Relaxed structures from a DFT study of the reaction SiH3CH3(g) → SiH3* + CH3* (dissociative adsorption) at two bonded surface atoms (bare Ge and bare Ge) on otherwise H-covered Ge(110)

They can include metastable forms and reference structures, such as a clean host or a free molecule. Learned potentials proposed many of the starting structures, and made any amorphous part.

A slab (CGe60H28Si), relaxed in r2SCAN+rVV10 with the first 24 atoms held:
90
Lattice="12.0007 0 0 0 11.3144 0 0 0 27.5" pbc="T T F"
H 0 0.889 6
H 4 0.889 6
H 8.001 0.889 6
H 2 3.354 6
H 6 3.354 6
H 10.001 3.354 6
H 0 6.546 6
H 4 6.546 6
H 8.001 6.546 6
H 2 9.011 6
H 6 9.011 6
H 10.001 9.011 6
Ge 0 0 7.257
Ge 4 0 7.257
Ge 8.001 0 7.257
Ge 2 4.243 7.257
Ge 6 4.243 7.257
Ge 10.001 4.243 7.257
Ge 0 5.657 7.257
Ge 4 5.657 7.257
Ge 8.001 5.657 7.257
Ge 2 9.9 7.257
Ge 6 9.9 7.257
Ge 10.001 9.9 7.257
Ge 4.005 1.413 9.236
Ge 7.994 1.412 9.24
Ge 11.998 1.414 9.236
Ge 2 2.818 9.226
Ge 6 2.832 9.237
Ge 9.997 2.826 9.237
Ge 0.001 7.077 9.233
Ge 4.002 7.071 9.244
Ge 8.001 7.073 9.236
Ge 2.004 8.485 9.237
Ge 6.001 8.483 9.236
Ge 10 8.488 9.237
Ge 0.008 0 11.229
Ge 5.996 4.245 11.229
Ge 9.997 4.249 11.223
Ge 2.008 4.257 11.2
Ge 0 5.663 11.225
Ge 7.995 5.662 11.229
Ge 2.007 9.896 11.232
Ge 5.995 9.876 11.241
Ge 9.999 9.907 11.228
Ge 4.008 11.308 11.224
Ge 7.99 11.313 11.238
Ge 4.004 5.673 11.254
Ge 4.033 1.415 13.209
Ge 7.989 1.426 13.225
Ge 11.997 1.425 13.219
Ge 2.022 2.809 13.187
Ge 9.998 2.83 13.211
Ge 6.004 2.866 13.241
Ge 0 7.101 13.204
Ge 7.994 7.06 13.233
Ge 5.97 8.445 13.235
Ge 2.021 8.485 13.229
Ge 9.981 8.488 13.215
Ge 3.968 6.992 13.325
Ge 2.193 4.538 14.906
Ge 5.917 4.324 15.199
Ge 10.012 4.253 15.182
Ge 0.021 5.632 15.164
Ge 7.992 5.617 15.198
Ge 1.999 9.929 15.198
Ge 5.999 9.903 15.19
Ge 9.993 9.919 15.184
Ge 4.009 11.303 15.183
Ge 7.992 11.3 15.189
Ge 11.993 11.304 15.184
Ge 4.07 5.95 15.634
H 2.014 3.122 16.333
H 4.034 0.898 16.432
H 11.959 0.893 16.435
H 6.035 3.366 16.412
H 10.047 3.357 16.437
H 0.077 6.522 16.423
H 8.035 6.535 16.438
H 10.007 9.028 16.442
H 7.989 0.868 16.452
H 1.997 9.045 16.46
H 5.996 9.034 16.462
Si 1.872 2.946 17.848
H 1.929 1.483 18.072
H 0.525 3.471 18.175
H 4.217 3.493 18.361
H 3.195 4.929 18.484
C 3.245 3.86 18.696
H 3.178 3.72 19.777

A slab (CGe60H28Si), relaxed in r2SCAN+rVV10 with the first 24 atoms held:
90
Lattice="12.0007 0 0 0 11.3144 0 0 0 27.5" pbc="T T F"
H 0 0.889 6
H 4 0.889 6
H 8.001 0.889 6
H 2 3.354 6
H 6 3.354 6
H 10.001 3.354 6
H 0 6.546 6
H 4 6.546 6
H 8.001 6.546 6
H 2 9.011 6
H 6 9.011 6
H 10.001 9.011 6
Ge 0 0 7.257
Ge 4 0 7.257
Ge 8.001 0 7.257
Ge 2 4.243 7.257
Ge 6 4.243 7.257
Ge 10.001 4.243 7.257
Ge 0 5.657 7.257
Ge 4 5.657 7.257
Ge 8.001 5.657 7.257
Ge 2 9.9 7.257
Ge 6 9.9 7.257
Ge 10.001 9.9 7.257
Ge 4.006 1.414 9.236
Ge 7.991 1.411 9.241
Ge 11.996 1.414 9.236
Ge 1.999 2.815 9.226
Ge 5.999 2.833 9.238
Ge 9.995 2.825 9.238
Ge 0.001 7.079 9.229
Ge 4.003 7.074 9.241
Ge 8.003 7.074 9.237
Ge 2.004 8.487 9.237
Ge 6.002 8.485 9.239
Ge 10.001 8.491 9.238
Ge 0.013 0.011 11.236
Ge 4.011 0.002 11.229
Ge 7.989 0.003 11.244
Ge 5.998 4.243 11.23
Ge 9.997 4.248 11.224
Ge 2.007 4.255 11.202
Ge -0.001 5.663 11.217
Ge 4.003 5.666 11.246
Ge 7.995 5.662 11.229
Ge 2.011 9.906 11.225
Ge 5.991 9.874 11.249
Ge 10.001 9.918 11.224
Ge 0.004 1.433 13.234
Ge 4.039 1.42 13.219
Ge 7.996 1.43 13.232
Ge 2.035 2.827 13.225
Ge 10.008 2.836 13.218
Ge 6.012 2.869 13.247
Ge 7.993 7.058 13.233
Ge 11.987 7.118 13.177
Ge 2.006 8.494 13.218
Ge 9.968 8.499 13.205
Ge 3.94 6.991 13.31
Ge 5.967 8.442 13.251
Ge 2.241 4.642 14.84
Ge 0.055 5.665 15.146
Ge 5.946 4.326 15.204
Ge 10.049 4.271 15.181
Ge 8.019 5.623 15.202
Ge 1.995 9.923 15.193
Ge 5.992 9.905 15.202
Ge 9.99 9.913 15.181
Ge 4 11.303 15.191
Ge 7.992 11.298 15.193
Ge 11.989 11.295 15.188
Ge 4.108 5.964 15.661
H 4.004 0.9 16.435
H 11.96 0.865 16.447
H 6.058 3.375 16.418
H 10.096 3.384 16.44
H 8.053 6.546 16.436
H 0.1 6.577 16.386
H 1.997 9.028 16.447
H 10.001 9.015 16.432
H 7.995 0.866 16.457
H 5.997 9.038 16.475
H 1.72 2.806 16.874
C 1.584 2.752 17.959
H 0.511 2.794 18.156
H 1.95 1.773 18.277
H 3.934 4.115 18.501
H 1.926 5.45 18.479
Si 2.489 4.127 18.848
H 2.355 3.951 20.317

A slab (CGe60H28Si), relaxed in r2SCAN+rVV10 with the first 24 atoms held:
90
Lattice="12.0007 0 0 0 11.3144 0 0 0 27.5" pbc="T T F"
H 0 0.889 6
H 4 0.889 6
H 8.001 0.889 6
H 2 3.354 6
H 6 3.354 6
H 10.001 3.354 6
H 0 6.546 6
H 4 6.546 6
H 8.001 6.546 6
H 2 9.011 6
H 6 9.011 6
H 10.001 9.011 6
Ge 0 0 7.257
Ge 4 0 7.257
Ge 8.001 0 7.257
Ge 2 4.243 7.257
Ge 6 4.243 7.257
Ge 10.001 4.243 7.257
Ge 0 5.657 7.257
Ge 4 5.657 7.257
Ge 8.001 5.657 7.257
Ge 2 9.9 7.257
Ge 6 9.9 7.257
Ge 10.001 9.9 7.257
Ge 3.996 1.414 9.237
Ge 8 1.409 9.238
Ge 11.998 1.416 9.237
Ge 1.997 2.827 9.243
Ge 5.999 2.822 9.229
Ge 9.998 2.826 9.237
Ge 0 7.065 9.239
Ge 4.002 7.084 9.226
Ge 8.006 7.075 9.238
Ge 1.994 8.485 9.235
Ge 6.004 8.485 9.235
Ge 10.01 8.489 9.243
Ge 0.009 0.024 11.243
Ge 1.996 4.236 11.249
Ge 6.002 4.238 11.218
Ge 10.003 4.235 11.23
Ge 3.993 5.644 11.202
Ge 8.005 5.654 11.225
Ge 11.999 5.657 11.235
Ge 1.988 9.897 11.228
Ge 5.988 9.888 11.234
Ge 10.011 9.896 11.248
Ge 3.988 11.308 11.224
Ge 8 11.295 11.222
Ge 3.996 1.406 13.216
Ge 8.029 1.39 13.209
Ge 0.034 1.456 13.242
Ge 6.016 2.78 13.177
Ge 10.005 2.832 13.231
Ge 3.965 7.075 13.22
Ge 7.996 7.065 13.22
Ge 1.96 8.479 13.217
Ge 5.995 8.465 13.229
Ge 10.005 8.479 13.247
Ge 2.062 2.906 13.309
Ge 11.986 7.032 13.253
Ge 3.768 5.271 14.844
Ge 5.949 4.236 15.144
Ge 9.983 4.265 15.199
Ge 0.053 5.566 15.207
Ge 7.96 5.624 15.179
Ge 1.999 9.911 15.187
Ge 5.997 9.905 15.19
Ge 10.006 9.929 15.214
Ge 0.012 11.313 15.195
Ge 4.001 11.291 15.188
Ge 7.994 11.295 15.191
Ge 1.905 3.946 15.652
H 0.036 0.889 16.45
H 4.001 0.87 16.442
H 7.956 0.896 16.427
H 5.902 3.325 16.385
H 9.944 3.335 16.43
H 7.921 6.507 16.441
H 11.939 6.512 16.425
H 2.001 9.003 16.433
H 5.998 9.005 16.442
H 10.02 9.045 16.475
H 9.805 1.016 18.055
H 0.365 2.721 18.099
C 11.774 2.718 19.017
H 11.122 3.593 18.999
H 11.662 11.265 19.145
Si 10.779 1.146 19.17
H 0.459 2.824 19.859
H 10.017 1.131 20.446
